Relaxed surfaces of SiMg2Pd5 (Pbam)

Miller indices refer to the conventional cell with roughly a = 5.5 Å, b = 10.7 Å, c = 4.0 Å. A slab's termination, or an adsorbate's site, needn't be the most stable one. Unless it was free, the lattice is the bulk crystal's, which may come from another functional.

A (201) slab (16 Mg, 40 Pd and 8 Si atoms), relaxed in RPBE:
64
Lattice="9.9968 0 0 0 10.729 0 0 0 22.0493" pbc="T T F"
Mg 8.755 6.945 7.022
Mg 3.757 9.148 7.022
Pd 1.279 7.777 7.211
Pd 6.278 8.316 7.211
Pd 3.833 6.41 7.336
Pd 8.831 9.684 7.336
Mg 9.413 1.593 7.818
Mg 4.415 3.771 7.818
Si 1.645 5.374 7.771
Pd 6.681 5.396 7.787
Pd 1.683 10.698 7.787
Si 6.644 10.719 7.771
Pd 4.344 0.996 7.902
Pd 6.828 2.422 7.879
Pd 1.83 2.943 7.879
Pd 9.343 4.369 7.902
Mg 5.303 6.922 9.488
Pd 7.849 7.851 9.463
Pd 2.851 8.242 9.463
Mg 0.305 9.171 9.488
Pd 0.341 6.462 9.577
Pd 5.339 9.632 9.577
Si 8.067 5.373 9.831
Si 3.068 10.721 9.831
Pd 8.085 0.037 9.901
Pd 3.087 5.327 9.901
Pd 3.319 2.443 10.188
Pd 8.318 2.921 10.188
Pd 0.74 1.084 10.263
Mg 5.841 1.56 10.255
Mg 0.843 3.804 10.255
Pd 5.738 4.281 10.263
Pd 6.927 6.448 11.786
Mg 1.825 6.925 11.795
Mg 6.824 9.169 11.795
Pd 1.929 9.645 11.786
Pd 4.348 7.808 11.862
Pd 9.346 8.286 11.862
Pd 9.578 5.402 12.148
Pd 4.58 10.692 12.148
Si 9.597 0.008 12.218
Si 4.598 5.356 12.218
Pd 7.326 1.097 12.472
Pd 2.328 4.267 12.472
Mg 2.364 1.558 12.562
Pd 9.814 2.487 12.587
Pd 4.816 2.878 12.587
Mg 7.362 3.807 12.562
Pd 3.322 6.36 14.147
Pd 8.321 9.733 14.147
Mg 8.251 6.958 14.231
Pd 0.838 7.786 14.17
Pd 5.837 8.307 14.17
Mg 3.252 9.136 14.231
Pd 0.986 0.031 14.263
Si 6.022 0.01 14.279
Pd 5.984 5.333 14.263
Si 1.023 5.355 14.279
Pd 3.834 1.045 14.714
Pd 8.832 4.319 14.714
Pd 6.387 2.413 14.838
Pd 1.389 2.952 14.838
Mg 8.908 1.581 15.028
Mg 3.91 3.784 15.028

A (201) slab with H added as an adsorbate (1 H, 16 Mg, 40 Pd and 8 Si atoms), relaxed in RPBE with the first 32 atoms held:
65
Lattice="9.9968 0 0 0 10.729 0 0 0 22.0493" pbc="T T F"
Mg 8.755 6.945 5.772
Mg 3.757 9.148 5.772
Pd 1.279 7.777 5.961
Pd 6.278 8.316 5.961
Pd 3.833 6.41 6.086
Pd 8.831 9.684 6.086
Si 1.645 5.374 6.521
Pd 6.681 5.396 6.537
Pd 1.683 10.698 6.537
Si 6.644 10.719 6.521
Mg 9.413 1.593 6.568
Pd 6.828 2.422 6.629
Pd 1.83 2.943 6.629
Mg 4.415 3.771 6.568
Pd 4.344 0.996 6.652
Pd 9.343 4.369 6.652
Mg 5.303 6.922 8.238
Pd 7.849 7.851 8.213
Pd 2.851 8.242 8.213
Mg 0.305 9.171 8.238
Pd 0.341 6.462 8.327
Pd 5.339 9.632 8.327
Si 8.067 5.373 8.581
Si 3.068 10.721 8.581
Pd 8.085 0.037 8.651
Pd 3.087 5.327 8.651
Pd 3.319 2.443 8.938
Pd 8.318 2.921 8.938
Pd 0.74 1.084 9.013
Mg 5.841 1.56 9.005
Mg 0.843 3.804 9.005
Pd 5.738 4.281 9.013
Pd 6.932 6.445 10.538
Mg 1.831 6.92 10.545
Mg 6.833 9.17 10.542
Pd 1.928 9.65 10.546
Pd 4.351 7.805 10.617
Pd 9.354 8.272 10.611
Pd 9.583 5.397 10.897
Pd 4.591 10.693 10.918
Si 9.617 0.002 10.973
Si 4.603 5.352 10.968
Pd 7.341 1.094 11.221
Pd 2.323 4.265 11.231
Mg 2.372 1.555 11.296
Pd 9.817 2.491 11.325
Pd 4.817 2.878 11.331
Mg 7.367 3.804 11.31
Pd 3.331 6.348 12.901
Pd 0.849 7.77 12.917
Pd 5.861 8.313 12.921
Pd 8.349 9.736 12.888
Si 6.027 0.016 13.033
Si 1.028 5.33 13.049
Pd 5.995 5.326 13.014
Mg 8.264 6.948 12.99
Mg 3.265 9.122 12.989
Pd 1.035 0.051 13.062
Pd 3.796 1.048 13.496
Pd 8.844 4.3 13.466
Pd 6.389 2.403 13.581
Pd 1.417 2.899 13.621
Mg 8.915 1.575 13.778
Mg 3.925 3.781 13.787
H 2.06 1.201 14.199

A (201) slab with H added as an adsorbate (1 H, 16 Mg, 40 Pd and 8 Si atoms), relaxed in RPBE with the first 32 atoms held:
65
Lattice="9.9968 0 0 0 10.729 0 0 0 22.0493" pbc="T T F"
Mg 8.755 6.945 5.772
Mg 3.757 9.148 5.772
Pd 1.279 7.777 5.961
Pd 6.278 8.316 5.961
Pd 3.833 6.41 6.086
Pd 8.831 9.684 6.086
Si 1.645 5.374 6.521
Pd 6.681 5.396 6.537
Pd 1.683 10.698 6.537
Si 6.644 10.719 6.521
Mg 9.413 1.593 6.568
Pd 6.828 2.422 6.629
Pd 1.83 2.943 6.629
Mg 4.415 3.771 6.568
Pd 4.344 0.996 6.652
Pd 9.343 4.369 6.652
Mg 5.303 6.922 8.238
Pd 7.849 7.851 8.213
Pd 2.851 8.242 8.213
Mg 0.305 9.171 8.238
Pd 0.341 6.462 8.327
Pd 5.339 9.632 8.327
Si 8.067 5.373 8.581
Si 3.068 10.721 8.581
Pd 8.085 0.037 8.651
Pd 3.087 5.327 8.651
Pd 3.319 2.443 8.938
Pd 8.318 2.921 8.938
Pd 0.74 1.084 9.013
Mg 5.841 1.56 9.005
Mg 0.843 3.804 9.005
Pd 5.738 4.281 9.013
Pd 6.934 6.451 10.534
Mg 1.827 6.932 10.544
Mg 6.825 9.176 10.548
Pd 1.93 9.651 10.54
Pd 4.354 7.821 10.617
Pd 9.346 8.292 10.613
Pd 9.578 5.401 10.929
Pd 4.579 10.702 10.892
Si 9.603 0.019 10.979
Si 4.599 5.366 10.96
Pd 7.315 1.104 11.224
Pd 2.331 4.278 11.224
Mg 2.367 1.565 11.314
Pd 9.812 2.486 11.327
Pd 4.816 2.882 11.339
Mg 7.361 3.811 11.304
Pd 3.316 6.377 12.893
Pd 0.846 7.808 12.927
Pd 5.838 8.346 12.928
Pd 8.329 9.762 12.903
Si 6.032 0.044 13.046
Pd 0.987 0.062 13.023
Si 1.01 5.367 13.037
Pd 5.979 5.359 12.992
Mg 8.253 6.981 12.989
Mg 3.256 9.166 12.991
Pd 3.867 1.087 13.463
Pd 8.794 4.322 13.49
Pd 6.411 2.507 13.635
Pd 1.393 2.971 13.581
Mg 8.902 1.608 13.805
Mg 3.909 3.812 13.788
H 7.667 3.378 14.572
